Relaxed structures: I-42d AgGaS2(103) on P63/mmc LiNbO2(0001)

1 cell of AgGaS2(103) on 8 of LiNbO2(0001), with [010] along [2-1-10]; the film is strained by +1.0% and +0.0% in the plane and −0.7% along its normal. The learned potential PET-MAD placed the film on the substrate, for up to three pairs of terminations. DFT then relaxed up to 6 Å on each side of the interface, with the rest of the substrate held and the rest of the film rigid, and the same atoms of each slab alone.

The interface (16 Ag, 16 Ga, 32 Li, 32 Nb, 64 O and 32 S atoms), relaxed in r2SCAN+rVV10:
192
Lattice="2.8962 -5.0163 0 10.1365 2.5081 0 0 0 60.48" pbc="T T F"
Li 2.94 -4.994 7.742
Li 1.492 -2.486 7.742
Li 7.285 -2.485 7.742
Li 5.837 0.023 7.742
O 4.325 -4.193 8.649
O 2.877 -1.685 8.649
O 5.822 -1.656 8.576
O 8.67 -1.685 8.649
O 11.614 -1.656 8.576
O 7.222 0.823 8.649
O 4.374 0.852 8.576
O 10.166 0.852 8.576
Nb 5.782 -3.351 9.9
Nb 4.334 -0.843 9.9
Nb 10.126 -0.843 9.9
Nb 8.678 1.666 9.9
Nb 2.909 -3.339 9.962
Nb 8.701 -3.339 9.962
Nb 1.461 -0.831 9.962
Nb 7.253 -0.831 9.962
O 5.781 -1.679 11.239
O 11.573 -1.679 11.239
O 4.333 0.829 11.239
O 10.125 0.829 11.239
O 4.361 -4.172 11.274
O 2.913 -1.664 11.274
O 8.705 -1.664 11.274
O 7.257 0.844 11.274
Li 4.357 -2.503 12.506
Li 7.241 -2.514 12.513
Li 10.149 -2.503 12.506
Li 2.909 0.005 12.506
Li 5.793 -0.006 12.513
Li 8.701 0.005 12.506
Li 11.585 -0.006 12.513
Li 10.137 2.502 12.513
O 2.896 -3.344 13.777
O 5.792 -3.344 13.777
O 8.688 -3.344 13.777
O 1.448 -0.836 13.777
O 4.344 -0.836 13.777
O 7.24 -0.836 13.777
O 10.136 -0.836 13.777
O 8.688 1.672 13.777
Nb 4.344 -4.18 15.1
Nb 2.896 -1.672 15.1
Nb 5.792 -1.672 15.1
Nb 8.688 -1.672 15.1
Nb 11.585 -1.672 15.1
Nb 4.344 0.836 15.1
Nb 7.24 0.836 15.1
Nb 10.137 0.836 15.1
O 2.896 -3.344 16.424
O 5.792 -3.344 16.424
O 8.688 -3.344 16.424
O 1.448 -0.836 16.424
O 4.344 -0.836 16.424
O 7.24 -0.836 16.424
O 10.136 -0.836 16.424
O 8.688 1.672 16.424
Li 1.448 -2.508 17.692
Li 4.344 -2.508 17.692
Li 7.24 -2.508 17.692
Li 10.137 -2.508 17.692
Li 0 0 17.692
Li 2.896 0 17.692
Li 5.792 0 17.692
Li 8.688 0 17.692
O 4.344 -4.18 18.96
O 2.896 -1.672 18.96
O 5.792 -1.672 18.96
O 8.688 -1.672 18.96
O 11.585 -1.672 18.96
O 4.344 0.836 18.96
O 7.24 0.836 18.96
O 10.137 0.836 18.96
Nb 2.896 -3.344 20.284
Nb 5.792 -3.344 20.284
Nb 8.688 -3.344 20.284
Nb 1.448 -0.836 20.284
Nb 4.344 -0.836 20.284
Nb 7.24 -0.836 20.284
Nb 10.136 -0.836 20.284
Nb 8.688 1.672 20.284
O 4.344 -4.18 21.607
O 2.896 -1.672 21.607
O 5.792 -1.672 21.607
O 8.688 -1.672 21.607
O 11.585 -1.672 21.607
O 4.344 0.836 21.607
O 7.24 0.836 21.607
O 10.137 0.836 21.607
Li 4.352 -2.506 22.894
Li 7.229 -2.516 22.898
Li 10.143 -2.506 22.888
Li 2.906 0.003 22.894
Li 5.782 -0.008 22.899
Li 8.695 0.002 22.888
Li 11.577 -0.006 22.89
Li 10.132 2.503 22.891
O 2.893 -3.354 24.134
O 8.673 -3.357 24.144
O 1.442 -0.842 24.136
O 7.224 -0.846 24.14
O 10.143 -0.834 24.143
O 5.803 -3.344 24.169
O 4.354 -0.834 24.165
O 8.694 1.673 24.153
Nb 2.887 -1.681 25.444
Nb 8.679 -1.678 25.439
Nb 7.231 0.83 25.448
Nb 4.34 -4.19 25.451
Nb 5.798 -1.672 25.505
Nb 11.591 -1.67 25.48
Nb 4.349 0.835 25.508
Nb 10.143 0.837 25.484
O 2.921 -3.336 26.702
O 8.723 -3.323 26.725
O 10.108 -0.857 26.728
O 1.477 -0.826 26.709
O 7.276 -0.819 26.708
O 5.747 -3.379 26.79
O 4.307 -0.865 26.769
O 8.646 1.652 26.779
Li 4.259 -2.529 27.883
Li 10.099 -2.468 27.872
Li 8.677 -0.024 27.856
Li 2.875 -0.133 27.959
S 9.348 -1.17 29.756
Ag 7.603 -3.136 29.919
S 3.239 -1.649 29.909
Ag 11.764 -0.932 30.364
Ga 5.345 -2.156 30.67
S 6.14 -0.02 31.043
Ga 8.381 -0.166 31.518
Ag 1.72 -0.925 31.893
S 9.221 1.94 31.866
S 5.157 -3.491 32.545
Ag 4.738 1.107 32.808
S 8.779 -1.635 33.23
Ga 11.006 -2.034 33.598
S 1.846 -2.5 33.945
Ga 4.092 -2.637 34.361
S 4.856 -0.534 34.83
Ag 7.378 -0.736 35.093
S 8.187 1.649 35.452
Ag 10.654 1.157 35.815
S 4.497 -4.082 36.076
Ga 3.798 0.537 36.547
S 7.725 -2.476 36.917
Ga 9.972 -2.586 37.284
S 10.732 -0.486 37.758
Ag 3.117 -3.196 38.022
S 3.926 -0.812 38.38
Ag 6.393 -1.303 38.743
S 7.476 0.982 39.004
Ga 9.673 0.585 39.475
S 0.568 0.08 39.845
Ga 2.815 -0.029 40.212
S 6.471 -2.946 40.686
Ag 8.992 -3.148 40.95
S 9.801 -0.764 41.308
Ag 12.268 -1.255 41.671
S 3.215 -1.478 41.933
Ga 5.412 -1.875 42.403
S 6.443 0.128 42.773
Ga 8.69 0.019 43.141
S 9.45 2.118 43.614
Ag 1.835 -0.592 43.878
S 5.54 -3.224 44.237
Ag 8.007 -3.715 44.599
S 9.091 -1.43 44.861
Ga 11.287 -1.827 45.331
S 2.182 -2.332 45.702
Ga 4.429 -2.442 46.069
S 5.189 -0.342 46.543
Ag 7.711 -0.544 46.807
S 8.502 1.836 47.163
Ag 0.83 -1.167 47.576
S 4.824 -3.888 47.811
Ga 4.142 0.709 48.265
S 8.006 -2.259 48.625
Ga 10.223 -2.464 49.013
S 11.189 -0.39 49.459
Ag 3.612 -2.983 49.897
S 4.283 -0.549 50.142
Ga 10.027 1.15 50.563
S 7.824 1.129 50.698
Ag 6.873 -1.369 50.765
Ga 3.066 0.719 51.572
S 3.738 -4.774 51.749
S 6.63 -2.719 52.788

The strained slab of I-42d AgGaS2(103) alone (16 Ag, 16 Ga and 32 S atoms), relaxed in r2SCAN+rVV10:
64
Lattice="2.8962 -5.0163 0 10.1365 2.5081 0 0 0 38.4" pbc="T T F"
S 9.192 -0.819 7.493
S 2.875 -1.646 7.959
Ag 8.894 -3.073 8.125
Ag 11.508 -1.081 8.434
Ga 4.617 -1.837 9.18
S 6.078 -0.131 9.275
Ga 8.423 -0.222 9.476
Ag 1.558 -0.977 10.013
S 9.124 1.94 9.968
S 5.137 -3.467 10.627
Ag 7.641 -3.81 11.044
S 8.783 -1.573 11.308
Ga 10.981 -2.047 11.726
S 1.827 -2.514 12.095
Ga 4.062 -2.663 12.497
S 4.827 -0.552 12.953
Ag 7.349 -0.754 13.217
S 8.157 1.63 13.576
Ag 10.624 1.139 13.938
S 4.468 -4.101 14.2
Ga 3.768 0.519 14.67
S 7.695 -2.495 15.041
Ga 9.943 -2.604 15.408
S 10.702 -0.504 15.882
Ag 3.088 -3.214 16.146
S 3.896 -0.83 16.504
Ag 6.363 -1.321 16.866
S 7.447 0.964 17.128
Ga 9.644 0.567 17.599
S 0.538 0.061 17.969
Ga 2.786 -0.048 18.336
S 6.441 -2.964 18.81
Ag 8.963 -3.166 19.074
S 9.772 -0.782 19.432
Ag 12.239 -1.273 19.795
S 3.186 -1.496 20.056
Ga 5.383 -1.893 20.527
S 6.414 0.109 20.897
Ga 8.661 0 21.264
S 9.421 2.1 21.738
Ag 1.806 -0.61 22.002
S 5.511 -3.242 22.36
Ag 7.978 -3.734 22.723
S 9.061 -1.448 22.985
Ga 11.258 -1.845 23.455
S 2.153 -2.351 23.825
Ga 4.4 -2.46 24.192
S 5.16 -0.36 24.666
Ag 7.681 -0.562 24.93
S 8.473 1.818 25.287
Ag 0.801 -1.185 25.7
S 4.794 -3.907 25.935
Ga 4.113 0.691 26.389
S 7.977 -2.277 26.749
Ga 10.194 -2.482 27.137
S 11.16 -0.408 27.583
Ag 3.583 -3.001 28.021
S 4.253 -0.567 28.266
Ga 9.998 1.132 28.686
S 7.795 1.11 28.822
Ag 6.843 -1.387 28.889
Ga 3.037 0.701 29.695
S 3.708 -4.792 29.873
S 6.6 -2.737 30.912

The interface (16 Ag, 16 Ga, 32 Li, 32 Nb, 64 O and 32 S atoms), relaxed in r2SCAN+rVV10:
192
Lattice="2.8962 -5.0163 0 10.1365 2.5081 0 0 0 57.6" pbc="T T F"
Li 2.94 -4.994 6.528
Li 1.492 -2.486 6.528
Li 7.285 -2.485 6.528
Li 5.837 0.023 6.528
O 4.325 -4.193 7.435
O 2.877 -1.685 7.435
O 5.822 -1.656 7.362
O 8.67 -1.685 7.435
O 11.614 -1.656 7.362
O 7.222 0.823 7.435
O 4.374 0.852 7.362
O 10.166 0.852 7.362
Nb 5.782 -3.351 8.686
Nb 2.909 -3.339 8.748
Nb 8.701 -3.339 8.748
Nb 1.461 -0.831 8.748
Nb 4.334 -0.843 8.686
Nb 7.253 -0.831 8.748
Nb 10.126 -0.843 8.686
Nb 8.678 1.666 8.686
O 5.781 -1.679 10.025
O 11.573 -1.679 10.025
O 4.333 0.829 10.025
O 10.125 0.829 10.025
O 4.361 -4.172 10.06
O 2.913 -1.664 10.06
O 8.705 -1.664 10.06
O 7.257 0.844 10.06
Li 4.357 -2.503 11.292
Li 7.241 -2.514 11.299
Li 10.149 -2.503 11.292
Li 2.909 0.005 11.292
Li 5.793 -0.006 11.299
Li 8.701 0.005 11.292
Li 11.585 -0.006 11.299
Li 10.137 2.502 11.299
O 2.896 -3.344 12.563
O 5.792 -3.344 12.563
O 8.688 -3.344 12.563
O 1.448 -0.836 12.563
O 4.344 -0.836 12.563
O 7.24 -0.836 12.563
O 10.136 -0.836 12.563
O 8.688 1.672 12.563
Nb 4.344 -4.18 13.887
Nb 2.896 -1.672 13.887
Nb 5.792 -1.672 13.887
Nb 8.688 -1.672 13.887
Nb 11.585 -1.672 13.887
Nb 4.344 0.836 13.887
Nb 7.24 0.836 13.887
Nb 10.137 0.836 13.887
O 2.896 -3.344 15.21
O 5.792 -3.344 15.21
O 8.688 -3.344 15.21
O 1.448 -0.836 15.21
O 4.344 -0.836 15.21
O 7.24 -0.836 15.21
O 10.136 -0.836 15.21
O 8.688 1.672 15.21
Li 1.448 -2.508 16.478
Li 4.344 -2.508 16.478
Li 7.24 -2.508 16.478
Li 10.137 -2.508 16.478
Li 0 0 16.478
Li 2.896 0 16.478
Li 5.792 0 16.478
Li 8.688 0 16.478
O 4.344 -4.18 17.746
O 2.896 -1.672 17.746
O 5.792 -1.672 17.746
O 8.688 -1.672 17.746
O 11.585 -1.672 17.746
O 4.344 0.836 17.746
O 7.24 0.836 17.746
O 10.137 0.836 17.746
Nb 2.896 -3.344 19.07
Nb 5.792 -3.344 19.07
Nb 8.688 -3.344 19.07
Nb 1.448 -0.836 19.07
Nb 4.344 -0.836 19.07
Nb 7.24 -0.836 19.07
Nb 10.136 -0.836 19.07
Nb 8.688 1.672 19.07
O 4.344 -4.18 20.394
O 2.896 -1.672 20.394
O 5.792 -1.672 20.394
O 8.688 -1.672 20.394
O 11.585 -1.672 20.394
O 4.344 0.836 20.394
O 7.24 0.836 20.394
O 10.137 0.836 20.394
Li 4.355 -2.502 21.682
Li 7.233 -2.512 21.685
Li 10.146 -2.501 21.673
Li 2.907 0.007 21.682
Li 5.783 -0.006 21.682
Li 8.699 0.007 21.673
Li 11.582 0 21.678
Li 10.131 2.505 21.676
O 2.895 -3.341 22.924
O 8.676 -3.347 22.926
O 1.449 -0.838 22.927
O 7.229 -0.844 22.927
O 10.148 -0.827 22.94
O 8.701 1.68 22.925
O 5.806 -3.336 22.953
O 4.357 -0.828 22.956
Nb 4.34 -4.181 24.236
Nb 2.896 -1.672 24.241
Nb 8.684 -1.672 24.235
Nb 7.235 0.836 24.219
Nb 5.802 -1.665 24.293
Nb 11.596 -1.664 24.267
Nb 4.356 0.845 24.294
Nb 10.146 0.844 24.272
O 2.928 -3.326 25.501
O 8.738 -3.318 25.502
O 1.48 -0.818 25.507
O 7.279 -0.807 25.498
O 8.659 1.653 25.498
O 5.761 -3.362 25.567
O 4.304 -0.863 25.585
O 10.098 -0.851 25.567
Li 10.196 -2.501 26.649
Li 2.859 0.021 26.649
Li 4.325 -2.595 26.692
Li 8.588 0.003 26.702
S 8.354 1.569 28.537
S 4.621 -4.091 28.738
Ga 10.4 1.798 29.113
Ga 4.197 0.782 29.243
S 7.512 -1.982 29.635
Ag 9.908 -2.144 30.315
S 11.098 0.152 30.493
Ag 3.519 -2.905 30.723
S 4.412 -0.583 31.13
Ga 6.633 -1.025 31.502
S 7.657 0.969 31.99
Ga 9.9 0.87 32.315
S 3.398 -4.522 32.721
Ag 3.015 0.288 33.052
S 6.762 -2.358 33.373
Ag 9.23 -2.851 33.748
S 10.314 -0.566 34.01
Ga 2.374 -3.471 34.48
S 3.405 -1.468 34.851
Ga 5.652 -1.578 35.218
S 6.412 0.522 35.692
Ag 8.934 0.32 35.956
S 12.638 -2.312 36.314
Ag 2.073 -0.295 36.677
S 6.053 -3.026 36.938
Ga 8.249 -3.423 37.408
S 9.28 -1.42 37.779
Ga 11.528 -1.529 38.146
S 2.151 -1.938 38.62
Ag 4.673 -2.14 38.884
S 5.481 0.245 39.242
Ag 7.948 -0.247 39.605
S 9.032 2.038 39.866
Ga 1.092 -0.867 40.337
S 5.019 -3.88 40.707
Ga 4.371 1.027 41.074
S 8.026 -1.89 41.548
Ag 10.548 -2.092 41.812
S 11.357 0.293 42.17
Ag 3.687 -2.707 42.533
S 4.771 -0.422 42.795
Ga 6.968 -0.819 43.265
S 7.999 1.184 43.635
Ga 10.246 1.075 44.003
S 3.765 -4.35 44.476
Ag 3.391 0.464 44.74
S 7.096 -2.167 45.099
Ag 9.563 -2.659 45.461
S 10.646 -0.374 45.723
Ga 2.722 -3.275 46.177
S 3.708 -1.263 46.581
Ga 5.966 -1.437 46.948
S 6.653 0.706 47.367
Ag 9.16 0.584 47.612
S 2.877 -4.614 48.038
S 6.337 -2.86 48.697
Ag 2.488 -0.278 48.655
Ga 8.556 -3.322 49.202
S 9.658 -1.244 49.382
Ga 11.865 -0.836 49.486
Ag 4.879 -1.405 50.239
Ag 7.884 -0.144 50.528
S 2.443 -1.758 50.72
S 5.799 0.735 51.188

The strained slab of I-42d AgGaS2(103) alone (16 Ag, 16 Ga and 32 S atoms), relaxed in r2SCAN+rVV10:
64
Lattice="2.8962 -5.0163 0 10.1365 2.5081 0 0 0 38.4" pbc="T T F"
S 8.753 2.074 7.513
S 4.761 -4.027 8.518
Ga 10.464 1.816 8.712
Ag 10.328 -2.523 9.518
S 7.739 -2.095 9.565
Ga 6.626 -4.002 9.696
S 10.967 0.131 10.135
Ag 3.282 -3.021 10.356
S 4.479 -0.752 10.804
Ga 6.758 -0.96 11.269
S 7.69 1.061 11.648
Ga 9.948 0.887 12.014
S 3.45 -4.511 12.466
Ag 3.1 0.275 12.697
S 6.778 -2.336 13.107
Ag 9.248 -2.832 13.474
S 10.332 -0.547 13.736
Ga 2.392 -3.452 14.206
S 3.423 -1.449 14.577
Ga 5.67 -1.558 14.944
S 6.43 0.541 15.418
Ag 8.951 0.339 15.682
S 12.656 -2.293 16.04
Ag 2.091 -0.276 16.403
S 6.071 -3.007 16.664
Ga 8.267 -3.404 17.134
S 9.298 -1.401 17.505
Ga 11.546 -1.51 17.872
S 2.169 -1.919 18.346
Ag 4.691 -2.121 18.61
S 5.499 0.264 18.968
Ag 7.966 -0.228 19.331
S 9.05 2.057 19.592
Ga 1.11 -0.848 20.063
S 5.037 -3.861 20.433
Ga 4.388 1.046 20.8
S 8.044 -1.871 21.274
Ag 10.566 -2.073 21.538
S 11.375 0.312 21.896
Ag 3.705 -2.688 22.259
S 4.789 -0.403 22.521
Ga 6.986 -0.8 22.991
S 8.017 1.203 23.361
Ga 10.264 1.094 23.729
S 3.783 -4.331 24.202
Ag 3.409 0.483 24.466
S 7.114 -2.148 24.825
Ag 9.581 -2.64 25.187
S 10.664 -0.355 25.449
Ga 2.74 -3.256 25.903
S 3.726 -1.244 26.307
Ga 5.984 -1.418 26.674
S 6.671 0.725 27.093
Ag 9.178 0.603 27.338
S 2.895 -4.595 27.764
S 6.355 -2.841 28.423
Ag 2.506 -0.259 28.381
Ga 8.574 -3.303 28.928
S 9.676 -1.225 29.108
Ga 11.883 -0.817 29.212
Ag 4.897 -1.386 29.965
Ag 7.902 -0.125 30.254
S 2.461 -1.739 30.446
S 5.817 0.754 30.913
